Relaxed structures from a DFT study of Ta in place of Hf at the 180° domain wall on (010) in polar orthorhombic (Pca21) Hf0.5Zr0.5O2

They can include metastable forms and reference structures, such as a clean host or a free molecule. Learned potentials proposed many of the starting structures, and made any amorphous part.

The defect with the wall at one place (Hf27O112TaZr28, charge +1), relaxed in r2SCAN+rVV10:
168
Lattice="5.0629 5.2509 0 -5.0629 5.2509 0 0.001 0.0001 35.2089" pbc="T T T"
O -1.249 1.375 0.216
O -3.796 6.514 0.218
O 1.267 6.513 0.219
O -1.249 6.625 0.217
Hf 0.04 2.809 1.165
Zr -2.493 5.078 1.171
Zr 2.57 5.078 1.171
Hf 0.04 8.06 1.165
O -3.145 3.273 2.104
O 1.917 3.273 2.104
O -0.605 4.564 2.132
O -0.605 9.815 2.132
O -0.6 1.934 2.88
O -3.144 5.904 2.905
O 1.919 5.904 2.905
O -0.6 7.185 2.88
Hf 0.053 0.176 3.866
Hf 0.053 5.427 3.866
Zr -2.479 7.707 3.859
Zr 2.584 7.707 3.859
O -1.205 3.866 4.816
O -3.752 4.011 4.813
O 1.311 4.011 4.813
O -1.205 9.117 4.815
O 1.31 1.385 5.236
O -1.207 6.492 5.234
O 3.856 6.492 5.234
O 1.31 6.636 5.236
Hf 0.052 2.8 6.191
Zr -2.479 5.08 6.197
Zr 2.583 5.08 6.197
Hf 0.052 8.051 6.191
O -3.146 3.275 7.144
O 1.917 3.275 7.144
O -0.602 4.558 7.169
O -0.602 9.809 7.169
O -0.611 1.934 7.917
O -3.151 5.896 7.946
O 1.911 5.896 7.946
O -0.611 7.185 7.917
Hf 0.034 0.18 8.891
Hf 0.034 5.43 8.891
Zr -2.499 7.699 8.884
Zr 2.564 7.699 8.884
O 1.258 3.882 9.83
O -1.257 3.996 9.833
O 3.806 3.996 9.833
O 1.258 9.133 9.83
O 1.286 1.373 10.277
O -1.23 6.505 10.28
O 3.833 6.505 10.28
O 1.286 6.624 10.277
Hf -0.008 2.803 11.199
Zr -2.538 5.074 11.204
Zr 2.524 5.074 11.204
Hf -0.008 8.054 11.2
O -1.882 3.273 12.167
O 0.639 4.553 12.195
O -1.882 8.524 12.168
O 0.641 9.802 12.197
O 0.619 1.93 12.939
O 0.617 7.182 12.939
O -1.902 5.895 12.964
O 3.162 5.897 12.963
Hf -0.04 0.171 13.898
Hf -0.041 5.42 13.899
Zr -2.571 7.702 13.891
Zr 2.49 7.703 13.89
O 1.224 3.855 14.882
O -1.293 4.01 14.883
O 3.771 4.012 14.882
O 1.223 9.108 14.887
O -1.306 1.392 15.29
O -3.853 6.475 15.293
O 1.21 6.477 15.29
O -1.306 6.642 15.293
Hf -0.038 2.787 16.23
Zr -2.569 5.08 16.237
Zr 2.495 5.083 16.232
Hf -0.038 8.041 16.229
O -1.868 3.294 17.238
O -1.87 8.547 17.233
O 0.654 4.525 17.255
O 0.657 9.771 17.276
O 0.629 1.91 17.961
O -1.894 5.911 17.983
O 3.172 5.916 17.98
O 0.627 7.163 17.957
Hf -0.064 0.165 18.934
Hf -0.054 5.407 18.918
Zr -2.594 7.709 18.914
Zr 2.463 7.707 18.922
O 1.201 3.84 19.932
O -1.31 4.023 19.929
O 3.746 4.025 19.932
O 1.197 9.091 19.984
O -1.338 1.403 20.323
O 1.182 6.45 20.314
O -3.882 6.462 20.344
O -1.327 6.647 20.318
Hf -0.068 2.787 21.266
Zr -2.571 5.094 21.268
Zr 2.47 5.08 21.276
Hf -0.072 8.01 21.273
O -1.904 3.297 22.266
O 0.65 4.497 22.32
O -1.902 8.526 22.257
O 0.579 9.806 22.388
O 0.573 1.861 23.009
O -1.88 5.924 22.987
O 3.258 5.892 23.017
O 0.671 7.139 22.953
Ta -0.056 0.166 23.98
Hf -0.062 5.418 23.981
Zr -2.601 7.714 23.955
Zr 2.48 7.718 23.972
O 3.774 4.091 24.904
O 1.168 9.121 24.906
O 1.206 3.82 24.966
O -1.327 4.041 24.95
O -1.29 1.396 25.314
O -3.898 6.399 25.273
O 1.203 6.477 25.334
O -1.336 6.688 25.328
Hf -0.062 2.803 26.338
Zr -2.583 5.09 26.347
Zr 2.473 5.097 26.345
Hf -0.05 8.046 26.333
O -1.887 3.292 27.275
O 3.186 3.305 27.264
O 0.637 4.543 27.314
O 0.649 9.784 27.308
O 0.684 1.893 27.97
O -1.852 5.933 28.02
O 3.21 5.937 28.019
O 0.66 7.159 27.997
Hf -0.026 0.17 29.029
Hf -0.028 5.424 29.037
Zr -2.556 7.718 29.021
Zr 2.498 7.716 29.033
O 1.219 3.854 29.967
O -1.3 4.026 29.964
O 3.765 4.026 29.962
O 1.217 9.109 29.971
O -1.281 1.394 30.373
O -3.828 6.491 30.364
O 1.235 6.49 30.376
O -1.284 6.647 30.376
Hf -0.032 2.803 31.364
Zr -2.565 5.086 31.372
Zr 2.501 5.083 31.372
Hf -0.033 8.055 31.366
O -1.894 3.279 32.294
O 0.626 4.565 32.318
O -1.893 8.53 32.295
O 0.625 9.817 32.319
O 0.652 1.932 33.06
O -1.872 5.907 33.09
O 3.191 5.907 33.09
O 0.649 7.184 33.063
Hf 0 0.184 34.065
Hf 0.001 5.434 34.064
Zr -2.529 7.706 34.06
Zr 2.533 7.707 34.059
O -1.221 3.884 34.978
O -3.768 4.005 34.981
O 1.295 4.005 34.981
O -1.221 9.135 34.978

The defect with the wall at one place (Hf27O112TaZr28, charge +1), relaxed in r2SCAN+rVV10:
168
Lattice="5.0629 5.2509 0 -5.0629 5.2509 0 0.001 0.0001 35.2089" pbc="T T T"
O -1.224 1.373 0.226
O -3.771 6.504 0.229
O 1.292 6.504 0.229
O -1.223 6.624 0.226
Hf 0.07 2.803 1.148
Hf 0.071 8.054 1.149
Zr -2.462 5.074 1.153
Zr 2.6 5.074 1.153
O -3.118 3.272 2.116
O 1.945 3.272 2.116
O -0.577 4.553 2.144
O -0.578 9.803 2.145
O -0.556 1.931 2.888
O -3.099 5.896 2.913
O 1.964 5.895 2.914
O -0.555 7.182 2.889
Hf 0.102 0.17 3.848
Hf 0.103 5.42 3.849
Zr -2.428 7.703 3.839
Zr 2.634 7.702 3.84
O -1.162 3.855 4.831
O -3.71 4.012 4.831
O 1.354 4.01 4.832
O -1.161 9.108 4.836
O -1.148 1.224 5.242
O -1.149 6.477 5.24
O -3.695 6.642 5.24
O 1.367 6.642 5.243
Hf 0.1 2.787 6.179
Zr -2.433 5.083 6.181
Zr 2.631 5.079 6.186
Hf 0.099 8.041 6.178
O -3.131 3.296 7.183
O 1.93 3.294 7.187
O -0.592 4.525 7.204
O -0.595 9.771 7.226
O -0.567 1.91 7.91
O -3.11 5.915 7.93
O 1.956 5.911 7.933
O -0.565 7.163 7.906
Hf 0.125 0.165 8.884
Hf 0.116 5.407 8.868
Zr -2.402 7.706 8.871
Zr 2.655 7.709 8.863
O -1.14 3.839 9.882
O -3.685 4.025 9.882
O 1.372 4.022 9.879
O -1.135 9.091 9.934
O -1.12 1.21 10.293
O -1.121 6.449 10.264
O 1.388 6.647 10.268
O -3.664 6.653 10.273
Hf 0.129 2.787 11.216
Zr -2.409 5.079 11.226
Zr 2.633 5.093 11.218
Hf 0.133 8.009 11.223
O -3.099 3.274 12.207
O 1.964 3.296 12.216
O -0.589 4.497 12.269
O -0.518 9.805 12.338
O 1.942 5.923 12.937
O -0.61 7.139 12.903
O -0.512 1.861 12.959
O -3.197 5.89 12.967
Ta 0.117 0.165 13.93
Hf 0.123 5.417 13.931
Zr -2.419 7.717 13.922
Zr 2.662 7.713 13.905
O -1.145 3.819 14.915
O 1.388 4.04 14.9
O -3.713 4.09 14.854
O -1.107 9.12 14.856
O -1.105 1.148 15.223
O -1.142 6.476 15.283
O -3.712 6.646 15.264
O 1.397 6.687 15.278
Hf 0.123 2.801 16.287
Zr -2.412 5.096 16.295
Zr 2.644 5.088 16.297
Hf 0.11 8.045 16.283
O -3.124 3.303 17.213
O 1.949 3.29 17.224
O -0.574 4.542 17.263
O -0.587 9.783 17.258
O -0.621 1.892 17.921
O -0.598 7.158 17.947
O -3.148 5.934 17.969
O 1.914 5.931 17.971
Hf 0.088 0.169 18.979
Hf 0.09 5.422 18.987
Zr -2.437 7.715 18.983
Zr 2.618 7.716 18.971
O -1.156 3.853 19.916
O -3.703 4.024 19.911
O 1.362 4.024 19.914
O -1.154 9.107 19.921
O -1.172 1.238 20.314
O 1.343 1.392 20.324
O -1.173 6.488 20.326
O 1.346 6.646 20.326
Hf 0.094 2.802 21.313
Zr -2.438 5.081 21.322
Zr 2.628 5.085 21.323
Hf 0.096 8.053 21.316
O -3.106 3.276 22.244
O 1.957 3.277 22.243
O -0.563 4.564 22.268
O -0.561 9.816 22.268
O -0.588 1.93 23.01
O -3.127 5.905 23.04
O 1.935 5.905 23.04
O -0.586 7.183 23.013
Hf 0.063 0.182 24.014
Hf 0.063 5.432 24.013
Zr -2.47 7.705 24.009
Zr 2.593 7.704 24.01
O 1.284 3.882 24.928
O -1.231 4.003 24.931
O 3.832 4.004 24.931
O 1.284 9.133 24.928
O -1.204 1.262 25.377
O 1.312 1.374 25.375
O -1.204 6.512 25.377
O 1.312 6.624 25.375
Hf 0.023 2.808 26.323
Zr -2.507 5.077 26.33
Zr 2.556 5.077 26.33
Hf 0.023 8.058 26.323
O -1.855 3.271 27.262
O -4.395 4.563 27.29
O 0.668 4.562 27.29
O -1.855 8.522 27.262
O 0.662 1.933 28.039
O 0.662 7.184 28.039
O -1.856 5.902 28.064
O 3.207 5.902 28.064
Hf 0.01 0.175 29.024
Hf 0.011 5.426 29.024
Zr -2.521 7.706 29.017
Zr 2.542 7.706 29.017
O 1.269 3.865 29.974
O -1.248 4.01 29.971
O 3.815 4.01 29.971
O 1.269 9.116 29.974
O -1.246 1.385 30.395
O -3.792 6.491 30.392
O 1.27 6.491 30.392
O -1.246 6.635 30.395
Hf 0.011 2.799 31.349
Hf 0.011 8.05 31.349
Zr -2.52 5.08 31.355
Zr 2.543 5.08 31.355
O -1.855 3.274 32.302
O 0.665 4.558 32.327
O -1.855 8.525 32.302
O 0.665 9.808 32.327
O 0.673 1.934 33.076
O -1.848 5.895 33.104
O 3.215 5.895 33.104
O 0.674 7.185 33.076
Hf 0.03 0.179 34.049
Hf 0.03 5.43 34.049
Zr -2.5 7.699 34.042
Zr 2.563 7.699 34.042
O -1.195 3.882 34.988
O -3.743 3.996 34.991
O 1.32 3.996 34.991
O -1.195 9.133 34.988

The defect with the wall at one place (Hf27O112TaZr28, charge +1), relaxed in r2SCAN+rVV10:
168
Lattice="5.0629 5.2509 0 -5.0629 5.2509 0 0.001 0.0001 35.2089" pbc="T T T"
O -1.26 1.373 0.223
O -3.807 6.508 0.226
O 1.256 6.508 0.225
O -1.26 6.624 0.223
Hf 0.03 2.805 1.158
Zr -2.503 5.075 1.164
Zr 2.56 5.075 1.164
Hf 0.03 8.056 1.158
O 1.907 3.271 2.11
O -0.616 4.559 2.139
O 1.907 8.522 2.11
O -0.616 9.81 2.138
O -0.604 1.933 2.887
O -3.149 5.898 2.912
O 1.914 5.898 2.912
O -0.604 7.184 2.887
Hf 0.047 0.173 3.859
Hf 0.047 5.424 3.858
Zr -2.485 7.703 3.851
Zr 2.578 7.703 3.851
O -1.216 3.864 4.822
O -3.762 4.007 4.819
O 1.301 4.007 4.819
O -1.216 9.115 4.821
O 1.307 1.383 5.243
O -1.21 6.487 5.24
O 3.853 6.488 5.24
O 1.307 6.634 5.243
Hf 0.045 2.796 6.183
Zr -2.486 5.078 6.189
Zr 2.576 5.078 6.189
Hf 0.044 8.047 6.184
O 1.91 3.274 7.15
O -3.155 3.275 7.151
O -0.61 4.552 7.176
O -0.61 9.803 7.175
O -0.613 1.934 7.923
O -0.613 7.184 7.924
O -3.153 5.891 7.952
O 1.91 5.891 7.952
Hf 0.031 0.177 8.883
Hf 0.031 5.427 8.885
Zr -2.502 7.696 8.877
Zr 2.56 7.697 8.876
O 1.257 3.88 9.834
O -1.258 3.99 9.841
O 3.805 3.992 9.839
O 1.256 9.133 9.84
O 1.285 1.371 10.285
O -1.231 6.5 10.287
O 3.832 6.5 10.284
O 1.285 6.624 10.283
Hf -0.012 2.797 11.194
Zr -2.542 5.071 11.199
Zr 2.522 5.074 11.194
Hf -0.012 8.051 11.193
O -1.882 3.272 12.179
O 0.641 4.545 12.198
O -1.884 8.525 12.175
O 0.644 9.79 12.219
O 0.608 1.927 12.947
O 0.606 7.181 12.944
O -1.914 5.893 12.969
O 3.152 5.898 12.965
Hf -0.059 0.168 13.9
Hf -0.05 5.411 13.884
Zr -2.588 7.703 13.88
Zr 2.469 7.7 13.887
O 1.209 3.845 14.889
O -1.303 4.013 14.886
O 3.753 4.016 14.889
O 1.204 9.097 14.942
O -1.328 1.395 15.292
O -3.873 6.465 15.312
O 1.192 6.453 15.283
O -1.318 6.64 15.287
Hf -0.06 2.786 16.227
Zr -2.564 5.09 16.229
Zr 2.478 5.076 16.237
Hf -0.063 8.01 16.234
O -1.9 3.292 17.225
O -1.899 8.522 17.216
O 0.653 4.496 17.28
O 0.581 9.805 17.347
O 0.671 7.139 17.917
O 0.573 1.86 17.972
O -1.881 5.92 17.951
O 3.258 5.887 17.981
Ta -0.054 0.164 18.943
Hf -0.06 5.415 18.943
Zr -2.599 7.711 18.916
Zr 2.482 7.715 18.934
O 1.208 3.818 19.927
O -1.325 4.037 19.912
O 3.776 4.088 19.866
O 1.17 9.119 19.868
O -3.896 6.397 20.235
O -1.288 1.393 20.275
O 1.205 6.475 20.296
O -1.334 6.685 20.29
Hf -0.061 2.8 21.299
Zr -2.582 5.087 21.309
Zr 2.474 5.095 21.307
Hf -0.048 8.044 21.295
O -1.885 3.29 22.238
O -1.874 8.554 22.228
O 0.639 4.538 22.278
O 0.652 9.78 22.272
O 0.683 1.889 22.931
O -1.852 5.931 22.981
O 3.209 5.935 22.98
O 0.659 7.155 22.957
Hf -0.031 0.166 23.991
Hf -0.032 5.42 23.999
Zr -2.561 7.717 23.982
Zr 2.494 7.715 23.994
O 1.212 3.847 24.935
O -1.307 4.029 24.933
O 3.758 4.029 24.931
O 1.21 9.102 24.94
O -1.285 1.399 25.331
O -3.833 6.482 25.323
O 1.231 6.481 25.334
O -1.288 6.652 25.334
Hf -0.035 2.796 26.33
Zr -2.568 5.088 26.339
Zr 2.497 5.085 26.339
Hf -0.036 8.048 26.332
O -1.873 3.292 27.279
O 0.648 4.544 27.305
O -1.873 8.542 27.28
O 0.647 9.797 27.306
O 0.664 1.909 28.004
O -1.857 5.924 28.033
O 3.205 5.925 28.032
O 0.662 7.162 28.007
Hf -0.024 0.171 29.029
Hf -0.023 5.421 29.029
Zr -2.556 7.712 29.024
Zr 2.507 7.713 29.023
O 1.225 3.857 29.974
O -1.291 4.021 29.972
O 3.772 4.021 29.972
O 1.225 9.109 29.974
O -1.282 1.391 30.383
O -3.829 6.488 30.381
O 1.234 6.488 30.382
O -1.282 6.641 30.384
Hf -0.03 2.801 31.359
Zr -2.562 5.082 31.366
Zr 2.501 5.082 31.366
Hf -0.03 8.051 31.359
O -1.894 3.275 32.3
O 0.625 4.561 32.325
O -1.894 8.526 32.3
O 0.625 9.811 32.325
O 0.641 1.932 33.07
O -1.881 5.9 33.099
O 3.182 5.901 33.098
O 0.641 7.183 33.07
Hf -0.007 0.18 34.058
Hf -0.007 5.431 34.058
Zr -2.538 7.702 34.052
Zr 2.525 7.702 34.053
O -1.232 3.883 34.985
O -3.779 3.999 34.988
O 1.283 3.999 34.988
O -1.232 9.134 34.985

The defect with the wall at one place (Hf27O112TaZr28, charge +1), relaxed in r2SCAN+rVV10:
168
Lattice="5.0629 5.2509 0 -5.0629 5.2509 0 0.001 0.0001 35.2089" pbc="T T T"
O -1.264 1.372 0.223
O -3.811 6.508 0.226
O 1.252 6.508 0.226
O -1.264 6.622 0.223
Hf 0.025 2.804 1.16
Zr -2.508 5.075 1.166
Zr 2.555 5.074 1.166
Hf 0.025 8.055 1.16
O 1.898 3.272 2.114
O -0.624 4.556 2.142
O 1.898 8.523 2.114
O -0.624 9.807 2.142
O -0.612 1.931 2.887
O -3.156 5.898 2.912
O 1.906 5.898 2.912
O -0.612 7.183 2.887
Hf 0.041 0.172 3.86
Hf 0.042 5.423 3.86
Zr -2.49 7.704 3.853
Zr 2.573 7.704 3.853
O -1.222 3.859 4.83
O -3.768 4.011 4.828
O 1.294 4.012 4.828
O -1.222 9.11 4.83
O 1.3 1.39 5.241
O -1.217 6.48 5.239
O 3.846 6.481 5.239
O 1.3 6.641 5.241
Hf 0.034 2.792 6.189
Zr -2.497 5.082 6.195
Zr 2.566 5.082 6.196
Hf 0.033 8.043 6.189
O 1.872 3.29 7.176
O -0.649 4.534 7.204
O 1.87 8.542 7.177
O -0.648 9.786 7.202
O -0.64 1.915 7.909
O -3.183 5.909 7.936
O 1.879 5.909 7.936
O -0.641 7.166 7.908
Hf 0.037 0.167 8.888
Hf 0.035 5.419 8.889
Zr -2.496 7.704 8.88
Zr 2.567 7.705 8.88
O -1.23 3.855 9.873
O -3.774 4.013 9.874
O 1.287 4.011 9.869
O -1.228 9.106 9.871
O 1.303 1.387 10.285
O -1.214 6.48 10.281
O 3.85 6.48 10.28
O 1.303 6.641 10.283
Hf 0.035 2.791 11.218
Zr -2.495 5.08 11.226
Zr 2.569 5.079 11.22
Hf 0.035 8.045 11.219
O 1.895 3.275 12.198
O -0.622 4.547 12.218
O 1.888 8.535 12.214
O -0.624 9.8 12.225
O -0.623 1.934 12.971
O -3.163 5.888 13.006
O 1.903 5.893 12.989
O -0.624 7.184 12.966
Hf 0.02 0.175 13.922
Hf 0.031 5.424 13.908
Zr -2.513 7.698 13.911
Zr 2.55 7.697 13.919
O 1.248 3.878 14.879
O -1.263 3.993 14.88
O 3.794 3.993 14.885
O 1.241 9.135 14.932
O 1.279 1.37 15.344
O -1.228 6.497 15.323
O 3.824 6.497 15.327
O 1.278 6.614 15.316
Hf -0.027 2.801 16.229
Zr -2.533 5.086 16.231
Zr 2.516 5.067 16.237
Hf -0.027 8.024 16.237
O -1.908 3.271 17.203
O -1.904 8.504 17.199
O 0.648 4.517 17.262
O 0.576 9.822 17.332
O 0.649 7.158 17.947
O 0.557 1.874 17.992
O -1.899 5.903 17.979
O 3.243 5.874 18.005
Ta -0.046 0.169 18.947
Hf -0.052 5.42 18.948
Zr -2.588 7.707 18.92
Zr 2.49 7.712 18.935
O 1.217 3.825 19.92
O -1.316 4.028 19.906
O 3.787 4.079 19.863
O 1.18 9.131 19.86
O -3.885 6.406 20.242
O -1.277 1.387 20.281
O 1.218 6.482 20.303
O -1.322 6.679 20.298
Hf -0.05 2.802 21.297
Zr -2.572 5.085 21.307
Zr 2.485 5.093 21.305
Hf -0.037 8.046 21.293
O -1.881 3.287 22.233
O -1.87 8.551 22.224
O 0.642 4.541 22.273
O 0.656 9.782 22.268
O 0.683 1.892 22.933
O -1.852 5.928 22.983
O 3.21 5.932 22.981
O 0.66 7.158 22.96
Hf -0.025 0.166 23.991
Hf -0.027 5.42 23.998
Zr -2.555 7.716 23.981
Zr 2.498 7.715 23.992
O 1.217 3.848 24.933
O -1.302 4.027 24.931
O 3.763 4.027 24.929
O 1.215 9.102 24.938
O -1.28 1.398 25.33
O -3.828 6.482 25.323
O 1.236 6.481 25.333
O -1.283 6.65 25.333
Hf -0.03 2.796 26.328
Zr -2.564 5.087 26.337
Zr 2.502 5.084 26.337
Hf -0.032 8.047 26.331
O -1.87 3.29 27.278
O 0.651 4.544 27.304
O -1.87 8.541 27.279
O 0.65 9.796 27.305
O 0.666 1.908 28.003
O -1.856 5.923 28.032
O 3.207 5.923 28.031
O 0.664 7.16 28.006
Hf -0.023 0.169 29.028
Hf -0.022 5.42 29.027
Zr -2.555 7.711 29.022
Zr 2.508 7.712 29.021
O 1.225 3.856 29.973
O -1.291 4.02 29.971
O 3.772 4.02 29.972
O 1.226 9.107 29.974
O -1.282 1.39 30.382
O -3.828 6.486 30.381
O 1.235 6.486 30.38
O -1.282 6.64 30.383
Hf -0.031 2.799 31.358
Zr -2.562 5.08 31.366
Zr 2.501 5.08 31.366
Hf -0.031 8.05 31.358
O -1.895 3.273 32.3
O 0.625 4.559 32.325
O -1.895 8.524 32.3
O 0.625 9.81 32.326
O 0.639 1.93 33.069
O -1.883 5.899 33.099
O 3.18 5.9 33.098
O 0.639 7.181 33.069
Hf -0.011 0.179 34.058
Hf -0.011 5.43 34.059
Zr -2.541 7.701 34.053
Zr 2.522 7.701 34.053
O -1.236 3.881 34.987
O -3.783 3.998 34.989
O 1.28 3.998 34.989
O -1.236 9.132 34.986

The defect with the wall at one place (Hf27O112TaZr28, charge +1), relaxed in r2SCAN+rVV10:
168
Lattice="5.0629 5.2509 0 -5.0629 5.2509 0 0.001 0.0001 35.2089" pbc="T T T"
O -1.212 1.373 0.217
O -3.759 6.509 0.22
O 1.304 6.509 0.22
O -1.212 6.624 0.218
Hf 0.078 2.805 1.154
Zr -2.454 5.076 1.16
Zr 2.608 5.076 1.16
Hf 0.078 8.056 1.154
O -3.112 3.274 2.109
O 1.951 3.274 2.109
O -0.571 4.557 2.138
O -0.571 9.808 2.138
O -0.558 1.932 2.881
O -3.102 5.9 2.906
O 1.961 5.9 2.906
O -0.558 7.183 2.881
Zr -2.434 7.705 3.847
Zr 2.629 7.705 3.847
Hf 0.098 0.173 3.855
Hf 0.098 5.424 3.855
O -1.165 3.859 4.826
O -3.711 4.013 4.825
O 1.351 4.013 4.824
O -1.164 9.11 4.826
O -1.159 1.23 5.233
O -1.159 6.481 5.233
O -3.706 6.643 5.236
O 1.357 6.643 5.236
Hf 0.091 2.793 6.185
Zr -2.439 5.083 6.191
Zr 2.623 5.083 6.191
Hf 0.091 8.043 6.185
O -3.137 3.293 7.176
O 1.925 3.293 7.175
O -0.594 4.533 7.201
O -0.595 9.783 7.202
O -0.585 1.913 7.902
O -3.126 5.912 7.929
O 1.937 5.911 7.929
O -0.583 7.164 7.903
Hf 0.098 0.167 8.883
Hf 0.098 5.417 8.884
Zr -2.433 7.707 8.875
Zr 2.63 7.706 8.876
O -1.165 3.849 9.874
O -3.713 4.019 9.875
O 1.351 4.017 9.875
O -1.165 9.102 9.879
O -1.15 1.22 10.276
O -1.15 6.473 10.274
O -3.697 6.647 10.273
O 1.366 6.647 10.276
Hf 0.095 2.786 11.22
Zr -2.436 5.084 11.223
Zr 2.628 5.081 11.227
Hf 0.095 8.04 11.219
O -3.136 3.295 12.222
O 1.924 3.293 12.226
O -0.596 4.527 12.242
O -0.601 9.772 12.264
O -0.576 7.165 12.948
O -0.58 1.911 12.951
O -3.122 5.915 12.97
O 1.944 5.909 12.974
Hf 0.108 0.166 13.925
Hf 0.101 5.409 13.91
Zr -2.418 7.706 13.913
Zr 2.638 7.706 13.906
O -1.157 3.844 14.911
O -3.703 4.018 14.913
O 1.355 4.015 14.912
O -1.153 9.099 14.967
O -1.139 1.218 15.339
O -1.14 6.459 15.309
O -3.683 6.644 15.316
O 1.369 6.636 15.315
Hf 0.113 2.791 16.249
Zr -2.424 5.074 16.261
Zr 2.617 5.089 16.26
Hf 0.118 8.016 16.259
O -3.076 3.251 17.212
O 1.978 3.275 17.229
O -0.564 4.521 17.272
O -0.498 9.823 17.346
O -0.519 1.875 18.02
O -3.194 5.865 18.029
O 1.95 5.901 18.011
O -0.604 7.162 17.967
Ta 0.059 0.185 18.973
Hf 0.079 5.428 18.97
Zr -2.471 7.69 18.956
Zr 2.604 7.718 18.953
O 1.253 9.182 19.832
O 1.301 3.87 19.899
O -1.228 3.996 19.895
O 3.86 4.045 19.859
O -1.164 1.217 20.294
O 1.288 1.343 20.306
O -1.198 6.514 20.334
O 1.337 6.657 20.334
Hf 0.03 2.812 21.294
Zr -2.496 5.079 21.299
Zr 2.555 5.077 21.297
Hf 0.03 8.062 21.291
O -1.856 3.257 22.199
O -4.379 4.555 22.241
O 0.671 4.564 22.243
O -1.853 8.518 22.192
O 0.683 1.922 22.977
O -1.844 5.904 23.009
O 3.225 5.909 22.999
O 0.668 7.179 22.985
Hf 0.021 0.171 23.991
Hf 0.017 5.423 23.997
Zr -2.512 7.709 23.984
Zr 2.546 7.709 23.987
O 1.267 3.857 24.924
O -1.251 4.016 24.921
O 3.813 4.017 24.918
O 1.266 9.109 24.927
O -1.232 1.39 25.332
O -3.778 6.486 25.331
O 1.286 6.485 25.333
O -1.233 6.642 25.337
Hf 0.019 2.796 26.322
Zr -2.513 5.083 26.332
Zr 2.552 5.082 26.331
Hf 0.019 8.048 26.324
O -1.823 3.288 27.271
O -4.367 4.546 27.297
O 0.697 4.545 27.296
O -1.823 8.539 27.27
O 0.709 1.911 28.002
O -1.811 5.921 28.03
O 3.252 5.921 28.029
O 0.708 7.162 28.003
Hf 0.026 0.17 29.023
Hf 0.026 5.42 29.023
Zr -2.506 7.71 29.017
Zr 2.557 7.711 29.017
O 1.275 3.857 29.968
O -1.241 4.019 29.965
O 3.822 4.019 29.965
O 1.275 9.108 29.968
O -1.232 1.389 30.378
O -3.779 6.488 30.376
O 1.284 6.487 30.376
O -1.232 6.64 30.378
Hf 0.02 2.8 31.353
Zr -2.511 5.081 31.36
Zr 2.551 5.081 31.36
Hf 0.02 8.051 31.353
O -1.844 3.275 32.295
O -4.388 4.56 32.32
O 0.675 4.56 32.32
O -1.844 8.526 32.295
O 0.69 1.931 33.064
O -1.831 5.901 33.093
O 3.232 5.901 33.092
O 0.691 7.182 33.064
Zr -2.489 7.702 34.047
Zr 2.574 7.702 34.047
Hf 0.042 0.18 34.053
Hf 0.042 5.431 34.053
O -1.183 3.883 34.981
O -3.731 3.999 34.984
O 1.332 3.999 34.984
O -1.183 9.134 34.981
